Relaxed structures: Im-3m Na(111) on P63/mmc V2AlC(0001)

3 cells of Na(111) on 13 of V2AlC(0001), with [1-21] along [7-5-20]; the film is strained by +1.3% and +1.3% in the plane and −0.6% along its normal. The learned potential PET-MAD placed the film on the substrate, for up to three pairs of terminations. DFT then relaxed up to 6 Å on each side of the interface, with the rest of the substrate held and the rest of the film rigid, and the same atoms of each slab alone.

The interface (Al26C26Na30V52), relaxed in r2SCAN+rVV10:
134
Lattice="-2.8797 9.9757 0 -7.1993 -7.4818 0 0 0 38.4" pbc="T T F"
Al -7.198 -5.815 7.645
Al -5.758 -3.321 7.645
Al -7.198 -0.827 7.645
Al -4.318 -0.827 7.645
Al -1.438 -0.827 7.645
Al -8.638 1.667 7.645
Al -5.758 1.667 7.645
Al -2.878 1.667 7.645
Al -7.198 4.161 7.645
Al -4.318 4.161 7.645
Al -1.438 4.161 7.645
Al -5.758 6.655 7.645
Al -2.878 6.655 7.645
V -7.199 -4.155 9.85
V -4.319 -4.155 9.85
V -8.639 -1.661 9.85
V -5.759 -1.661 9.85
V -2.879 -1.661 9.85
V -7.199 0.833 9.85
V -4.319 0.833 9.85
V -1.439 0.833 9.85
V -8.639 3.327 9.85
V -5.759 3.327 9.85
V -2.879 3.327 9.85
V -4.319 5.821 9.85
V -2.879 8.315 9.85
C -7.199 -7.478 10.973
C -5.759 -4.984 10.973
C -7.199 -2.49 10.973
C -4.319 -2.49 10.973
C -8.639 0.003 10.973
C -5.759 0.003 10.973
C -2.88 0.004 10.973
C -7.199 2.497 10.973
C -4.319 2.497 10.973
C -1.44 2.497 10.973
C -5.759 4.991 10.973
C -2.88 4.991 10.973
C -4.319 7.485 10.973
V -7.199 -5.816 12.105
V -5.759 -3.323 12.105
V -7.199 -0.829 12.105
V -4.319 -0.829 12.105
V -1.44 -0.829 12.105
V -8.639 1.665 12.105
V -5.759 1.665 12.105
V -2.879 1.665 12.105
V -7.199 4.159 12.105
V -4.319 4.159 12.105
V -1.44 4.159 12.105
V -5.759 6.653 12.105
V -2.879 6.653 12.105
Al -7.199 -4.157 14.254
Al -4.32 -4.157 14.254
Al -8.639 -1.663 14.254
Al -5.76 -1.663 14.254
Al -2.88 -1.663 14.254
Al -7.199 0.831 14.254
Al -4.32 0.831 14.254
Al -1.44 0.831 14.254
Al -8.639 3.325 14.254
Al -5.76 3.325 14.254
Al -2.88 3.325 14.254
Al -4.32 5.819 14.254
Al -2.88 8.313 14.254
V -7.201 -5.816 16.419
V -5.765 -3.327 16.417
V -7.199 -0.824 16.416
V -4.324 -0.829 16.417
V -1.445 -0.824 16.412
V -8.64 1.67 16.417
V -5.76 1.661 16.417
V -2.877 1.663 16.414
V -7.204 4.153 16.411
V -4.317 4.153 16.403
V -1.436 4.158 16.412
V -5.768 6.653 16.402
V -2.879 6.66 16.402
C -5.759 4.979 17.533
C -2.876 4.992 17.535
C -4.328 7.483 17.537
C -5.761 -4.993 17.56
C -7.203 -2.492 17.555
C -4.328 -2.503 17.553
C -8.643 0.011 17.552
C -5.761 0 17.564
C -2.882 -0.007 17.558
C -0.006 0.003 17.557
C -7.196 2.492 17.56
C -4.308 2.492 17.551
C -1.435 2.495 17.56
V -7.194 -4.154 18.642
V -4.308 -4.183 18.62
V -5.766 -1.671 18.63
V -2.893 -1.685 18.624
V -8.648 -1.647 18.614
V -7.203 0.832 18.642
V -4.312 0.829 18.63
V -1.45 0.831 18.636
V -8.639 3.314 18.635
V -5.739 3.319 18.619
V -2.866 3.34 18.624
V -4.322 5.814 18.59
V -2.903 8.312 18.62
Na -7.169 -5.847 21.373
Na -4.89 -3.253 21.433
Na -8.174 -2.493 21.424
Na -2.316 -0.695 21.42
Na -5.707 -0.043 21.379
Na -9.072 0.791 21.448
Na -6.799 3.497 21.429
Na -3.52 2.453 21.45
Na -4.272 5.807 21.451
Na -2.787 -2.685 24.194
Na -6.959 1.47 24.192
Na -1.289 3.014 24.192
Na -6.142 -1.888 24.941
Na -0.289 -0.266 24.943
Na -4.621 3.983 24.961
Na -5.123 -5.21 26.198
Na -3.683 0.609 26.198
Na -2.243 6.428 26.198
Na -2.724 -2.717 27.427
Na -7.043 1.439 27.427
Na -1.284 3.102 27.427
Na -6.086 -1.889 28.747
Na -0.326 -0.226 28.747
Na -4.646 3.93 28.747
Na -5.129 -5.219 29.713
Na -3.689 0.6 29.713
Na -2.249 6.419 29.713
Na -2.73 -2.733 30.854
Na -7.049 1.424 30.854
Na -1.29 3.086 30.854

The strained slab of Im-3m Na(111) alone (Na30), relaxed in r2SCAN+rVV10:
30
Lattice="-2.8797 9.9757 0 -7.1993 -7.4818 0 0 0 24" pbc="T T F"
Na -2.689 -2.703 6.786
Na -7.022 1.465 6.787
Na -1.237 3.125 6.789
Na -6.051 -1.859 8.029
Na -0.304 -0.204 8.033
Na -4.614 3.951 8.023
Na -5.098 -5.191 8.904
Na -3.659 0.631 8.905
Na -2.215 6.446 8.906
Na -2.699 -2.702 10.255
Na -7.019 1.458 10.255
Na -1.254 3.118 10.254
Na -6.055 -1.871 11.538
Na -0.294 -0.207 11.538
Na -4.616 3.951 11.533
Na -5.096 -5.194 12.558
Na -3.656 0.625 12.558
Na -2.216 6.444 12.558
Na -2.697 -2.701 13.787
Na -7.016 1.456 13.787
Na -1.257 3.119 13.787
Na -6.059 -1.872 15.107
Na -0.299 -0.21 15.107
Na -4.619 3.947 15.107
Na -5.102 -5.203 16.073
Na -3.663 0.616 16.073
Na -2.223 6.436 16.073
Na -2.703 -2.716 17.214
Na -7.022 1.44 17.214
Na -1.263 3.103 17.214

The interface (Al26C26Na30V52), relaxed in r2SCAN+rVV10:
134
Lattice="-2.8797 9.9757 0 -7.1993 -7.4818 0 0 0 38.4" pbc="T T F"
V -7.2 -5.821 7.669
V -5.761 -3.327 7.669
V -7.2 -0.833 7.669
V -4.321 -0.833 7.669
V -1.441 -0.833 7.669
V -8.64 1.661 7.669
V -5.761 1.661 7.669
V -2.881 1.661 7.669
V -7.2 4.155 7.669
V -4.321 4.155 7.669
V -1.441 4.155 7.669
V -5.761 6.649 7.669
V -2.881 6.649 7.669
C -5.759 -4.989 8.733
C -7.199 -2.495 8.733
C -4.319 -2.495 8.733
C -8.639 -0.001 8.733
C -5.759 -0.001 8.733
C -2.879 -0.001 8.733
C 0 -0.001 8.733
C -7.199 2.493 8.733
C -4.319 2.493 8.733
C -1.44 2.493 8.733
C -5.759 4.987 8.733
C -2.879 4.987 8.733
C -4.319 7.481 8.733
V -7.197 -4.157 9.868
V -4.317 -4.157 9.868
V -8.637 -1.663 9.868
V -5.757 -1.663 9.868
V -2.877 -1.663 9.868
V -7.197 0.831 9.868
V -4.317 0.831 9.868
V -1.438 0.831 9.868
V -8.637 3.325 9.868
V -5.757 3.325 9.868
V -2.877 3.325 9.868
V -4.317 5.819 9.868
V -2.877 8.312 9.868
Al -7.199 -5.819 12.019
Al -5.759 -3.325 12.019
Al -7.199 -0.831 12.019
Al -4.32 -0.831 12.019
Al -1.44 -0.831 12.019
Al -8.639 1.663 12.019
Al -5.76 1.663 12.019
Al -2.88 1.663 12.019
Al -7.199 4.156 12.019
Al -4.32 4.156 12.019
Al -1.44 4.157 12.019
Al -5.76 6.65 12.019
Al -2.88 6.651 12.019
V -7.202 -4.157 14.161
V -4.32 -4.154 14.161
V -8.645 -1.666 14.17
V -5.761 -1.667 14.16
V -2.875 -1.664 14.163
V -7.204 0.825 14.163
V -4.322 0.83 14.155
V -1.436 0.832 14.158
V -8.637 3.323 14.16
V -5.764 3.327 14.158
V -2.884 3.33 14.162
V -4.32 5.824 14.17
V -2.875 8.309 14.169
C -5.76 -4.984 15.283
C -7.201 -2.503 15.291
C -4.317 -2.488 15.288
C -8.638 -0.004 15.304
C -5.761 -0.006 15.284
C -2.873 0.004 15.281
C -10.068 2.5 15.287
C -7.197 2.493 15.287
C -4.327 2.5 15.282
C -1.444 2.496 15.286
C -5.768 4.997 15.289
C -2.885 4.99 15.304
C -4.316 7.487 15.302
V -7.199 -5.809 16.407
V -5.753 -3.326 16.41
V -7.195 -0.85 16.413
V -4.311 -0.819 16.403
V -1.424 -0.813 16.408
V -8.631 1.664 16.422
V -5.757 1.655 16.403
V -2.892 1.667 16.399
V -1.447 4.149 16.423
V -7.207 4.156 16.409
V -4.343 4.163 16.41
V -5.763 6.66 16.422
V -2.881 6.652 16.439
Al -5.678 -1.683 18.537
Al -2.799 -1.594 18.521
Al -7.17 0.731 18.523
Al -1.46 0.912 18.527
Al -5.822 3.27 18.536
Al -2.986 3.348 18.517
Al -4.308 -4.194 18.58
Al -7.166 -4.123 18.575
Al -8.648 -1.708 18.604
Al -4.324 0.829 18.578
Al -8.681 3.337 18.571
Al -4.347 5.844 18.6
Al -2.837 8.328 18.596
Na -3.731 -2.468 21.199
Na -7.467 2.003 21.195
Na -1.735 3.028 21.197
Na -6.95 -1.481 21.357
Na -0.965 -0.259 21.354
Na -5.03 4.307 21.354
Na -2.877 6.668 21.449
Na -5.755 -4.97 21.848
Na -4.307 0.86 22.248
Na -2.593 -2.611 24.156
Na -8.176 1.137 24.157
Na -2.15 4.084 24.156
Na -6.21 -1.782 24.847
Na -1.06 0.558 24.842
Na -5.65 3.836 24.841
Na -5.745 -4.95 26.261
Na -4.306 0.869 26.261
Na -2.866 6.688 26.261
Na -3.346 -2.457 27.49
Na -7.666 1.7 27.49
Na -1.906 3.362 27.49
Na -6.708 -1.629 28.81
Na -0.949 0.034 28.81
Na -5.269 4.191 28.81
Na -5.752 -4.959 29.776
Na -4.312 0.86 29.776
Na -2.872 6.679 29.776
Na -3.352 -2.473 30.917
Na -7.672 1.684 30.917
Na -1.912 3.346 30.917
